Relaxed structures: AgAt

Films of AgAt with (110) faces were cut to different thicknesses. Each has the bulk's composition, and bare surfaces. The in-plane lattice was held at the bulk's, and all atoms relaxed.

AgAt (F-43m), relaxed in r2SCAN+D3(BJ):
{"group": "F-43m", "cell": {"a": 6.708}, "sites": [["Ag", "4a", 0, 0, 0], ["At", "4c", 0.25, 0.25, 0.25]]}

AgAt (F-43m), relaxed in HSE06:
{"group": "F-43m", "cell": {"a": 6.801}, "sites": [["Ag", "4a", 0, 0, 0], ["At", "4c", 0.25, 0.25, 0.25]]}

The (110) surface of AgAt (F-43m), 7.0 Å film, relaxed in r2SCAN:
6
Lattice="6.7621 0 0 0 4.7815 0 0 0 17.6936" pbc="T T F"
At 5 0 6.242
Ag 3.889 2.391 7.396
Ag 6.193 0 8.847
At 1.387 2.391 8.847
Ag 3.889 2.391 10.297
At 5 0 11.451

The (110) surface of AgAt (F-43m), 7.0 Å film, relaxed in PBEsol:
6
Lattice="6.6378 0 0 0 4.6936 0 0 0 17.6936" pbc="T T F"
At 4.911 0 6.278
Ag 3.814 2.347 7.418
Ag 6.093 0 8.847
At 1.348 2.347 8.847
Ag 3.814 2.347 10.275
At 4.911 0 11.415

The (110) surface of AgAt (F-43m), 7.0 Å film, relaxed in r2SCAN+D3(BJ):
6
Lattice="6.7083 0 0 0 4.7435 0 0 0 17.6936" pbc="T T F"
At 4.975 0 6.218
Ag 3.869 2.372 7.405
Ag 6.099 0 8.847
At 1.368 2.372 8.847
Ag 3.869 2.372 10.289
At 4.975 0 11.475

The (110) surface of AgAt (F-43m), 7.0 Å film, relaxed in HSE06:
6
Lattice="6.8007 0 0 0 4.8089 0 0 0 17.6936" pbc="T T F"
At 5.039 0 6.292
Ag 3.798 2.404 7.237
Ag 6.406 0 8.847
At 1.424 2.404 8.847
Ag 3.798 2.404 10.456
At 5.039 0 11.401

The (110) surface of AgAt (F-43m), 9.4 Å film, relaxed in r2SCAN:
8
Lattice="6.7621 0 0 0 4.7815 0 0 0 20.0404" pbc="T T F"
At 4.963 0 6.268
Ag 4.096 2.391 7.6
Ag 6.391 0 8.759
At 1.455 2.391 8.831
At 4.836 0 11.209
Ag 3.01 2.391 11.282
Ag 0.715 0 12.441
At 1.582 2.391 13.773

The (110) surface of AgAt (F-43m), 9.4 Å film, relaxed in PBEsol:
8
Lattice="6.6378 0 0 0 4.6936 0 0 0 20.0404" pbc="T T F"
At 4.89 0 6.311
Ag 3.967 2.347 7.577
Ag 6.305 0 8.761
At 1.432 2.347 8.876
At 4.751 0 11.165
Ag 2.986 2.347 11.279
Ag 0.648 0 12.464
At 1.572 2.347 13.729

The (110) surface of AgAt (F-43m), 11.7 Å film, relaxed in r2SCAN:
10
Lattice="6.7621 0 0 0 4.7815 0 0 0 22.3872" pbc="T T F"
At 4.623 0 6.559
Ag 4.563 2.391 8.252
Ag 6.505 0 8.721
At 1.463 2.391 8.782
At 4.84 0 11.194
Ag 3.115 2.391 11.194
At 1.463 2.391 13.605
Ag 6.505 0 13.666
Ag 4.563 2.391 14.135
At 4.623 0 15.828

The (110) surface of AgAt (F-43m), 11.7 Å film, relaxed in PBEsol:
10
Lattice="6.6378 0 0 0 4.6936 0 0 0 22.3872" pbc="T T F"
At 4.399 0 6.781
Ag 4.588 2.347 8.502
Ag 6.414 0 8.776
At 1.439 2.347 8.807
At 4.749 0 11.194
Ag 3.055 2.347 11.194
Ag 6.414 0 13.611
At 1.439 2.347 13.58
Ag 4.588 2.347 13.885
At 4.399 0 15.606

The (110) surface of AgAt (F-43m), 11.7 Å film, relaxed in r2SCAN+D3(BJ):
10
Lattice="6.7083 0 0 0 4.7435 0 0 0 22.3872" pbc="T T F"
At 4.543 0 6.609
Ag 4.577 2.372 8.349
Ag 6.458 0 8.741
At 1.455 2.372 8.776
At 4.797 0 11.194
Ag 3.063 2.372 11.194
Ag 6.458 0 13.646
At 1.455 2.372 13.611
Ag 4.577 2.372 14.038
At 4.543 0 15.778

The (110) surface of AgAt (F-43m), 14.1 Å film, relaxed in r2SCAN:
12
Lattice="6.7621 0 0 0 4.7815 0 0 0 24.734" pbc="T T F"
At 4.678 0 6.581
Ag 4.64 2.391 8.245
At 1.432 2.391 8.662
Ag 6.433 0 8.888
Ag 3.281 2.391 10.848
At 4.894 0 11.392
At 1.513 2.391 13.342
Ag 6.662 0 13.886
Ag 3.052 2.391 15.846
At 4.813 0 16.072
Ag 1.259 0 16.489
At 1.297 2.391 18.153

The (110) surface of AgAt (F-43m), 14.1 Å film, relaxed in PBEsol:
12
Lattice="6.6378 0 0 0 4.6936 0 0 0 24.734" pbc="T T F"
At 4.458 0 6.805
Ag 4.698 2.347 8.452
At 1.414 2.347 8.69
Ag 6.364 0 8.977
Ag 3.177 2.347 10.903
At 4.781 0 11.418
At 1.463 2.347 13.316
Ag 6.496 0 13.831
Ag 3.045 2.347 15.757
At 4.733 0 16.044
Ag 1.379 0 16.282
At 1.139 2.347 17.929

The (110) surface of AgAt (F-43m), 14.1 Å film, relaxed in r2SCAN+D3(BJ):
12
Lattice="6.7083 0 0 0 4.7435 0 0 0 24.734" pbc="T T F"
At 4.635 0 6.618
Ag 4.639 2.372 8.307
At 1.423 2.372 8.66
Ag 6.384 0 8.942
Ag 3.235 2.372 10.858
At 4.841 0 11.423
At 1.486 2.372 13.311
Ag 6.589 0 13.876
Ag 3.03 2.372 15.792
At 4.777 0 16.074
Ag 1.284 0 16.427
At 1.281 2.372 18.116
